Relaxed surfaces of Sr4Zr4O11 (Pm)

Miller indices refer to the conventional cell with roughly a = 5.8 Å, b = 8.2 Å, c = 5.9 Å, beta = 90.1°. A slab's termination, or an adsorbate's site, needn't be the most stable one. Unless it was free, the lattice is the bulk crystal's, which may come from another functional.

A (010) slab (22 O, 8 Sr and 8 Zr atoms), relaxed in r2SCAN with the first 14 atoms held:
38
Lattice="5.8004 0 0 -0.0094 5.8414 0 0 0 30.0839" pbc="T T F"
O 4.582 1.439 13.564
O 4.16 4.37 13.588
Zr 2.941 0.173 13.857
Zr 0.042 3.107 13.87
O 1.683 1.852 14.139
O 1.281 4.778 14.165
Sr 0.141 0.367 15.919
O 5.446 2.995 15.919
Sr 2.921 3.197 15.919
O 1.683 1.852 17.699
O 1.281 4.778 17.673
Zr 2.941 0.173 17.981
Zr 0.042 3.107 17.968
O 4.16 4.37 18.25
Sr 0.073 0.447 7.726
O 5.475 2.905 7.734
Sr 3.046 3.19 7.743
O 1.215 4.866 9.44
O 1.765 1.919 9.497
Zr 0.052 3.125 9.679
Zr 2.92 0.184 9.786
O 4.624 1.377 10.014
O 4.09 4.321 9.951
Sr 0.008 0.019 11.815
O 2.507 0.312 11.801
Sr 2.951 2.927 11.81
O 0.409 3.248 11.815
O 4.575 1.442 18.289
O 0.419 3.191 20.039
O 2.52 0.222 20.051
Sr 5.776 0.105 20.171
Sr 2.981 3.004 20.152
O 4.423 1.604 21.778
O 4.314 4.521 21.763
Zr 2.865 0.163 22.004
Zr 0.08 3.098 21.994
O 1.545 1.724 22.235
O 1.385 4.647 22.313

A (010) slab (44 O, 16 Sr and 16 Zr atoms), relaxed in r2SCAN:
76
Lattice="8.2254 0 0 0.058 8.2385 0 0 0 31.8382" pbc="T T F"
Sr 0.454 0.201 7.661
O 1.667 2.239 7.739
Sr 0.257 4.144 7.853
O 0.154 6.392 9.105
O 6.53 4.242 9.398
Zr 2.261 2.165 9.593
O 2.108 0.082 9.659
Zr 6.306 2.167 9.804
Zr 2.253 6.3 9.849
O 4.291 2.22 9.852
O 1.998 4.263 9.892
Zr 6.398 6.248 9.882
O 6.321 0.095 10.138
O 0.143 2.115 10.117
O 4.304 6.221 10.134
Sr 4.209 0.157 11.697
Sr 0.156 0.185 11.77
O 6.197 2.588 11.832
Sr 0.223 4.02 11.828
Sr 4.162 4.099 11.752
O 6.84 6 11.764
O 1.869 6.466 11.776
O 2.425 2.041 11.87
O 6.056 0.128 13.526
O 4.314 6.01 13.492
O 0.168 1.874 13.689
O 1.976 4.242 13.71
Zr 2.256 2.17 13.891
Zr 6.359 2.176 13.876
Zr 2.291 6.29 13.883
Zr 6.399 6.31 13.861
O 2.508 0.091 14.12
O 4.31 2.421 14.179
O 6.631 4.235 14.156
O 0.224 6.569 14.186
Sr 0.362 0.17 15.927
Sr 4.353 0.207 15.94
Sr 0.27 4.326 15.898
Sr 4.504 4.289 15.911
O 6.025 6.479 15.865
O 1.884 2.36 15.973
O 2.489 0.115 17.682
O 4.308 2.45 17.652
O 6.65 4.21 17.718
O 0.227 6.54 17.659
Zr 6.397 6.29 17.947
Zr 2.258 2.19 17.977
Zr 6.375 2.171 17.955
Zr 2.275 6.295 17.963
O 6.059 0.123 18.128
O 4.31 5.993 18.149
O 0.172 1.891 18.347
O 1.972 4.247 18.312
O 6.567 6.16 19.968
O 2.114 6.707 20.006
Sr 4.365 8.139 20.01
O 2.698 1.881 20.074
O 5.953 2.346 20.062
Sr 0.125 4.276 20.141
Sr 4.298 4.304 20.068
Sr 0.079 8.218 20.086
O 0.162 2.101 21.704
O 2.237 4.214 21.7
O 4.285 6.235 21.721
O 6.082 0.144 21.946
Zr 2.256 2.128 21.957
Zr 6.336 2.18 21.989
O 0.207 6.339 21.986
Zr 2.222 6.286 22.034
O 6.25 4.202 22.179
Zr 6.402 6.285 22.246
O 2.388 0.123 22.44
O 4.238 2.273 22.733
Sr 4.341 0.025 23.985
O 5.809 6.359 24.099
Sr 4.596 4.32 24.177

A (100) slab (44 O, 16 Sr and 16 Zr atoms), relaxed in r2SCAN with the first 30 atoms held:
76
Lattice="8.2191 0 0 0 11.6828 0 0 0 27.0008" pbc="T T F"
O 0 5.521 11.414
O 0 11.363 11.414
Sr 4.11 2.65 11.843
Sr 4.11 8.491 11.843
Sr 0 2.925 11.88
Zr 2.048 5.673 11.857
Zr 6.171 5.673 11.857
Sr 0 8.766 11.88
Zr 2.048 11.515 11.857
Zr 6.171 11.515 11.857
O 1.779 1.478 13.083
O 6.441 1.478 13.083
O 1.779 7.32 13.083
O 6.441 7.32 13.083
O 1.754 4.409 13.5
O 6.465 4.409 13.5
O 1.754 10.251 13.5
O 6.465 10.251 13.5
O 4.11 2.855 14.367
O 4.11 8.697 14.367
Sr 0 5.823 14.728
Sr 0 11.664 14.728
Zr 2.061 2.744 14.764
Zr 6.158 2.744 14.764
Zr 2.061 8.585 14.764
Zr 6.158 8.585 14.764
Sr 4.11 5.484 14.858
Sr 4.11 11.326 14.858
O 0 2.616 15.147
O 0 8.457 15.147
O 2.014 4.586 8.073
O 6.205 10.427 8.073
O 4.165 2.585 8.656
Sr 4.092 5.768 8.699
O 4.054 8.426 8.656
Sr 4.127 11.609 8.699
Sr 0.062 5.773 8.898
Sr 8.157 11.614 8.898
Zr 2.095 2.907 8.997
Zr 6.124 8.748 8.997
O 8.212 2.54 9.148
Zr 6.134 2.815 9.098
O 0.007 8.381 9.148
Zr 2.085 8.657 9.098
O 5.985 0.97 10.101
O 2.234 6.811 10.101
O 2.371 1.009 10.229
O 5.848 6.85 10.229
O 5.986 3.872 10.687
O 2.233 9.714 10.687
O 2.227 3.837 10.768
O 5.992 9.679 10.768
O 2.266 0.939 15.877
O 5.957 0.936 15.872
O 2.262 6.778 15.872
O 5.953 6.781 15.877
O 2.258 3.951 16.45
O 5.96 3.952 16.447
O 2.26 9.793 16.447
O 5.961 9.793 16.45
Zr 2.092 0.047 17.634
Zr 6.128 0.046 17.632
O 0 5.459 17.638
Zr 2.091 5.888 17.632
Zr 6.127 5.888 17.634
O 0 11.3 17.638
Sr 0.001 2.901 17.654
Sr -0.001 8.743 17.654
Sr 4.109 2.891 17.886
Sr 4.11 8.733 17.886
O 4.109 5.443 18.053
O 4.11 11.284 18.053
O 2.002 1.724 18.568
O 6.217 1.725 18.564
O 2.002 7.567 18.564
O 6.217 7.565 18.568
